Relaxed crystal structures

V2Cr2C3 (Cmcm), relaxed in r2SCAN:
{"group": "Cmcm", "cell": {"a": 2.906, "b": 9.443, "c": 9.568}, "sites": [["V", "4a", 0, 0, 0], ["V", "4c", 0, 0.5399, 0.25], ["Cr", "8f", 0, 0.2736, 0.1226], ["C", "4c", 0, 0.8963, 0.25], ["C", "8f", 0, 0.6371, 0.0668]]}

TaV2C (C2/m), relaxed in r2SCAN:
{"group": "C2/m", "cell": {"a": 5.013, "b": 3.045, "c": 13.37, "beta": 92.38}, "sites": [["V", "4i", 0.3342, 0, 0.0838], ["C", "4i", 0.0104, 0, 0.1631], ["Ta", "4i", 0.6882, 0, 0.2646], ["V", "4i", 0.234, 0, 0.4333]]}

TiV2C3 (P-3m1), relaxed in r2SCAN:
{"group": "P-3m1", "cell": {"a": 2.973, "c": 7.271}, "sites": [["Ti", "1a", 0, 0, 0], ["V", "2d", "1/3", "2/3", 0.3405], ["C", "1b", 0, 0, 0.5], ["C", "2d", "1/3", "2/3", 0.8257]]}
